Relaxed surfaces of BeAsAlTe (R3m)

Miller indices refer to the conventional cell with roughly a = 4.0 Å, c = 39.3 Å. A slab's termination, or an adsorbate's site, needn't be the most stable one. Unless it was free, the lattice is the bulk crystal's, which may come from another functional.

A (11-20) slab (12 Al, 12 As, 12 Be and 12 Te atoms), relaxed in r2SCAN:
48
Lattice="6.9524 0 0 2.3175 13.0848 0 0 0 24.295" pbc="T T F"
As 6.885 2.288 6.926
As 2.234 5.556 6.905
Te 4.633 8.956 6.97
Te 6.959 12.23 6.982
Be 6.727 0.207 7.581
Al 2.02 3.208 7.626
Al 4.33 6.432 7.635
Be 6.713 9.985 7.6
Al 5.895 2.961 9.046
Al 1.255 6.246 9.03
Be 3.552 9.759 9.053
Te 3.553 12.175 9.13
Be 5.867 13.023 9.068
As 3.568 2.174 9.153
As 5.886 5.467 9.183
Te 8.186 8.932 9.157
As 7.019 2.197 11.111
As 2.379 5.489 11.096
Te 4.693 8.94 11.116
Te 7.016 12.186 11.126
Al 2.395 2.973 11.173
Al 4.706 6.25 11.192
Be 7.018 9.773 11.177
Be 2.39 13.04 11.162
Al 5.871 2.973 13.122
Al 1.23 6.25 13.103
Be 3.542 9.773 13.118
Be 5.866 13.04 13.133
As 3.542 2.197 13.184
As 5.855 5.489 13.199
Te 8.17 8.94 13.179
Te 3.54 12.186 13.169
As 7.044 2.174 15.141
As 2.409 5.467 15.112
Te 4.71 8.932 15.138
Al 2.418 2.961 15.249
Be 7.028 9.759 15.242
Te 7.029 12.175 15.165
Be 2.391 13.023 15.227
Al 4.732 6.246 15.265
Be 3.251 0.207 16.714
Al 5.496 3.208 16.669
Al 7.806 6.432 16.66
Be 3.236 9.985 16.695
Te 8.109 8.956 17.325
Te 3.483 12.23 17.313
As 3.408 2.288 17.369
As 5.71 5.556 17.39

A (1 0 -1 16) slab (12 Al, 12 As, 12 Be and 12 Te atoms), relaxed in r2SCAN with the first 16 atoms held:
48
Lattice="4.014 0 0 0 22.6922 0 0 0 24.4892" pbc="T T F"
Be 0 11.34 11.139
Be 0 17.01 11.143
Te 2.007 9.911 11.154
Te 2.007 15.57 11.175
As 2.007 4.133 11.303
Al 0 5.525 11.341
As 2.007 21.14 11.32
Al 0 22.54 11.346
Be 2.007 14.18 13.143
Be 2.007 19.85 13.148
Te 0 12.751 13.159
Te 0 18.41 13.18
As 0 1.288 13.325
As 0 6.973 13.308
Al 2.007 8.365 13.346
Al 2.007 2.688 13.35
Te 2.007 4.133 7.036
Te 2.007 9.835 7.039
As 2.007 15.352 7.096
As 2.007 20.972 7.084
Be 0 5.247 7.658
Be 0 10.977 7.663
Al 0 16.511 7.744
Al 0 22.102 7.74
Be 2.007 14.259 9.03
Te 0 7.103 9.145
Be 2.007 8.531 9.083
Te 0 12.773 9.189
As 0 1.296 9.286
Al 2.007 2.663 9.318
As 0 18.332 9.34
Al 2.007 19.742 9.258
Te 2.007 15.653 15.133
Be 0 0.031 15.214
Be 0 17.124 15.229
Te 2.007 21.274 15.181
As 2.007 4.142 15.338
As 2.007 9.849 15.304
Al 0 5.516 15.403
Al 0 11.249 15.41
Be 2.007 2.445 16.737
Be 2.007 19.483 16.7
Al 2.007 13.682 16.821
Al 2.007 7.964 16.868
Te 0 1.306 17.336
Te 0 18.337 17.334
As 0 6.835 17.517
As 0 12.539 17.499

A (11-23) slab (12 Al, 12 As, 12 Be and 12 Te atoms), relaxed in r2SCAN with the first 18 atoms held:
48
Lattice="6.9524 0 0 -1.1587 13.2378 0 0 0 25.7561" pbc="T T F"
Al 1.159 5.312 10.691
Te 1.159 7.963 11.098
Be 3.476 8.79 11.224
Te 3.476 11.171 11.59
Be 5.794 12.018 11.72
As 0 0.991 12.059
Al 2.317 1.768 12.178
As 2.317 4.245 12.558
Al 4.635 5.007 12.675
Te 4.635 7.658 13.081
Be 0 8.485 13.208
Te 0 10.867 13.573
Be 2.317 11.713 13.703
As 3.476 0.687 14.043
Al 5.794 1.464 14.162
As 5.794 3.94 14.542
Al 1.159 4.703 14.659
Te 1.159 7.354 15.065
Te 1.062 8.532 7.008
Te 3.413 11.871 7.525
Be 2.981 9.554 7.705
As -0.134 1.697 7.949
Be 5.488 12.775 8.275
As 2.068 4.934 8.438
Al 1.94 2.517 8.776
Be 0.08 9.054 9.049
Te 4.625 8.28 9.083
Al 4.175 5.691 9.197
Te -0.004 11.44 9.637
Be 2.302 12.295 9.657
As 3.499 1.249 10.109
Al 5.81 2.069 10.112
As 5.784 4.532 10.591
Be 3.523 8.115 15.252
Te 3.498 10.562 15.591
Be 5.848 11.348 15.765
Al 2.461 1.149 16.134
As 6.905 0.472 16.174
As 2.418 3.649 16.481
Al 4.771 4.443 16.739
Be -0.324 8.103 16.771
Te 4.559 7.041 17.237
Be 1.951 11.348 17.236
Al 0.545 2.665 17.511
Te -0.094 10.24 17.716
Al 5.137 1.132 17.803
As 3.095 0.069 18.231
As 5.637 3.295 18.781

A (1 0 -1 10) slab (8 Al, 8 As, 8 Be and 8 Te atoms), relaxed in r2SCAN with the first 14 atoms held:
32
Lattice="4.014 0 0 0 17.478 0 0 0 23.8323" pbc="T T F"
As 0 2.6 9.836
Be 0 12.866 10.032
Al 2.007 3.946 10.192
Te 0 8.259 11.017
As 2.007 16.846 11.151
Be 2.007 9.653 11.33
Al 0 0.725 11.497
Te 0 13.761 12.335
As 2.007 4.905 12.439
Be 2.007 15.171 12.634
Al 0 6.251 12.795
Te 2.007 10.563 13.619
As 0 1.672 13.754
Be 0 11.958 13.932
As 2.007 0.18 6.991
Te 0 9.023 7.064
Al 0 1.107 7.902
Be 2.007 9.968 7.898
Te 2.007 5.821 8.356
As 0 14.557 8.639
Be 0 7.159 8.684
Al 2.007 15.915 8.766
Te 2.007 11.475 9.76
Al 2.007 3.039 14.131
Be 0 17.282 14.796
As 0 7.206 15.133
Te 2.007 16.04 15.096
Al 2.007 8.543 15.298
Be 2.007 13.857 16.022
Al 0 4.986 16.157
Te 0 12.638 16.34
As 2.007 3.74 16.534
